Relaxed surfaces of RuN2 (Pnnm)

Miller indices refer to the conventional cell with roughly a = 4.1 Å, b = 4.9 Å, c = 2.7 Å. A slab's termination, or an adsorbate's site, needn't be the most stable one. Unless it was free, the lattice is the bulk crystal's, which may come from another functional.

A (101) slab (16 N and 8 Ru atoms), relaxed in RPBE:
24
Lattice="4.936 0 0 0 4.9432 0 0 0 21.8142" pbc="T T F"
N 2.91 1.858 7.318
N 4.494 4.33 7.318
N 1.993 0.976 7.567
Ru 4.889 1.393 7.554
N 0.475 3.447 7.567
Ru 2.515 3.865 7.554
N 4.513 0.971 9.477
N 2.891 3.442 9.477
Ru 2.479 0.565 9.829
Ru 4.925 3.037 9.829
N 0.479 0.13 10.08
N 1.989 2.602 10.08
N 2.947 0.043 11.734
N 4.457 2.514 11.734
Ru 2.457 2.079 11.986
Ru 0.011 4.551 11.986
N 0.423 1.674 12.337
N 2.045 4.145 12.337
N 2.943 1.669 14.247
N 4.461 4.14 14.247
Ru 0.047 1.252 14.26
Ru 2.421 3.723 14.26
N 2.026 0.787 14.496
N 0.442 3.258 14.496

A (101) slab with C added as an adsorbate (1 C, 32 N and 16 Ru atoms), relaxed in RPBE with the first 24 atoms held:
49
Lattice="4.936 4.9432 0 -4.936 4.9432 0 0 0 21.8142" pbc="T T F"
N -0.442 4.33 6.068
N -2.026 6.801 6.068
N 2.91 6.801 6.068
N -0.442 9.273 6.068
Ru -0.047 1.393 6.304
N 0.475 3.447 6.317
Ru -2.421 3.865 6.304
Ru 2.515 3.865 6.304
N -2.943 5.919 6.317
N 1.993 5.919 6.317
Ru -0.047 6.336 6.304
N 0.475 8.391 6.317
N -0.423 0.971 8.227
N -2.045 3.442 8.227
N 2.891 3.442 8.227
N -0.423 5.914 8.227
Ru -0.011 3.037 8.579
Ru -2.457 5.508 8.579
Ru 2.479 5.508 8.579
Ru -0.011 7.98 8.579
N 1.989 2.602 8.83
N -4.457 5.073 8.83
N 0.479 5.073 8.83
N 1.989 7.545 8.83
N -0.461 2.503 10.502
N -1.987 4.996 10.506
N 2.958 4.993 10.478
N -0.468 7.445 10.472
Ru 0.02 4.54 10.731
Ru 2.46 7.045 10.736
Ru 0.033 9.492 10.742
Ru -2.449 7.015 10.765
N 0.43 1.652 11.1
N -2.889 4.118 11.089
N 2.05 4.168 11.074
N 0.443 6.6 11.057
N -1.892 6.724 12.828
Ru 2.416 3.734 12.975
N -0.488 4.115 13.035
Ru 0.066 6.192 12.98
N 2.947 6.616 12.996
N -0.503 9.052 12.952
Ru -0.006 1.209 13.089
Ru -2.55 3.702 13.081
N 2.028 5.729 13.239
N 0.405 8.155 13.182
N 0.425 3.24 13.256
N -2.77 5.776 13.295
C -3.455 5.372 14.319

A (101) slab with C added as an adsorbate (1 C, 32 N and 16 Ru atoms), relaxed in RPBE with the first 24 atoms held:
49
Lattice="4.936 4.9432 0 -4.936 4.9432 0 0 0 21.8142" pbc="T T F"
N -0.442 4.33 6.068
N -2.026 6.801 6.068
N 2.91 6.801 6.068
N -0.442 9.273 6.068
Ru -0.047 1.393 6.304
N 0.475 3.447 6.317
Ru -2.421 3.865 6.304
Ru 2.515 3.865 6.304
N -2.943 5.919 6.317
N 1.993 5.919 6.317
Ru -0.047 6.336 6.304
N 0.475 8.391 6.317
N -0.423 0.971 8.227
N -2.045 3.442 8.227
N 2.891 3.442 8.227
N -0.423 5.914 8.227
Ru -0.011 3.037 8.579
Ru -2.457 5.508 8.579
Ru 2.479 5.508 8.579
Ru -0.011 7.98 8.579
N 1.989 2.602 8.83
N -4.457 5.073 8.83
N 0.479 5.073 8.83
N 1.989 7.545 8.83
N -0.457 2.499 10.494
N -1.979 5.003 10.494
N 2.962 4.993 10.478
N -0.465 7.445 10.477
Ru 0.028 4.543 10.727
Ru 2.47 7.044 10.741
Ru 0.031 9.486 10.733
Ru -2.455 7.007 10.788
N 0.435 1.648 11.089
N -2.887 4.134 11.079
N 2.052 4.173 11.079
N 0.446 6.603 11.063
N -1.927 6.716 12.88
Ru -2.548 3.691 13.015
Ru 2.397 3.731 12.986
N -0.521 4.152 12.993
Ru 0.031 6.208 12.982
N 2.896 6.626 12.991
N -0.524 9.071 12.967
Ru -0.04 1.251 13.087
N 0.399 3.291 13.206
N 0.398 8.187 13.187
N 1.99 5.725 13.25
N -2.805 5.71 13.407
C -3.665 5.803 14.413

A (101) slab with C added as an adsorbate (1 C, 32 N and 16 Ru atoms), relaxed in RPBE with the first 24 atoms held:
49
Lattice="4.936 4.9432 0 -4.936 4.9432 0 0 0 21.8142" pbc="T T F"
N -0.442 4.33 6.068
N -2.026 6.801 6.068
N 2.91 6.801 6.068
N -0.442 9.273 6.068
Ru -0.047 1.393 6.304
N 0.475 3.447 6.317
Ru -2.421 3.865 6.304
Ru 2.515 3.865 6.304
N -2.943 5.919 6.317
N 1.993 5.919 6.317
Ru -0.047 6.336 6.304
N 0.475 8.391 6.317
N -0.423 0.971 8.227
N -2.045 3.442 8.227
N 2.891 3.442 8.227
N -0.423 5.914 8.227
Ru -0.011 3.037 8.579
Ru -2.457 5.508 8.579
Ru 2.479 5.508 8.579
Ru -0.011 7.98 8.579
N 1.989 2.602 8.83
N -4.457 5.073 8.83
N 0.479 5.073 8.83
N 1.989 7.545 8.83
N -0.426 2.472 10.523
N -1.99 4.99 10.49
N 2.948 5.007 10.504
N -0.452 7.451 10.463
Ru 0.016 4.55 10.722
Ru 2.476 7.016 10.738
Ru 0.022 9.52 10.748
Ru -2.488 7.039 10.784
N 0.477 1.619 10.983
N 0.445 6.603 11.046
N -2.893 4.172 11.107
N 2.037 4.156 11.097
Ru -0.045 6.235 12.947
Ru 2.323 3.74 13.039
Ru -2.577 3.764 13.045
N -0.556 4.156 13.014
N -2.126 6.631 13.042
N -0.583 9.112 13.049
N 2.805 6.666 13.122
N 0.345 8.232 13.187
N 0.361 3.33 13.319
N 1.89 5.772 13.254
N -2.965 5.728 13.402
Ru -0.111 1.277 13.658
C -0.22 1.192 15.32

A (101) slab with C added as an adsorbate (1 C, 32 N and 16 Ru atoms), relaxed in RPBE with the first 24 atoms held:
49
Lattice="4.936 4.9432 0 -4.936 4.9432 0 0 0 21.8142" pbc="T T F"
N -0.442 4.33 6.068
N -2.026 6.801 6.068
N 2.91 6.801 6.068
N -0.442 9.273 6.068
Ru -0.047 1.393 6.304
N 0.475 3.447 6.317
Ru -2.421 3.865 6.304
Ru 2.515 3.865 6.304
N -2.943 5.919 6.317
N 1.993 5.919 6.317
Ru -0.047 6.336 6.304
N 0.475 8.391 6.317
N -0.423 0.971 8.227
N -2.045 3.442 8.227
N 2.891 3.442 8.227
N -0.423 5.914 8.227
Ru -0.011 3.037 8.579
Ru -2.457 5.508 8.579
Ru 2.479 5.508 8.579
Ru -0.011 7.98 8.579
N 1.989 2.602 8.83
N -4.457 5.073 8.83
N 0.479 5.073 8.83
N 1.989 7.545 8.83
N -0.459 2.499 10.518
N -1.981 5.007 10.512
N 2.963 4.992 10.465
N -0.465 7.448 10.477
Ru 0.022 4.541 10.732
Ru -2.455 7.013 10.745
Ru 2.467 7.043 10.749
Ru 0.029 9.494 10.735
N 0.431 1.649 11.121
N -2.895 4.14 11.103
N 2.056 4.176 11.077
N 0.445 6.595 11.059
N -1.9 6.767 12.82
N 2.955 6.663 12.884
Ru -2.587 3.64 13.036
Ru 2.408 3.834 13.004
N -0.532 4.126 13.032
Ru 0.083 6.191 12.988
N -0.511 9.068 12.993
Ru -0.01 1.199 13.132
N 2.041 5.753 13.205
N 0.368 8.149 13.198
N 0.385 3.27 13.293
C -2.811 6.07 13.429
N -3.283 5.272 14.28
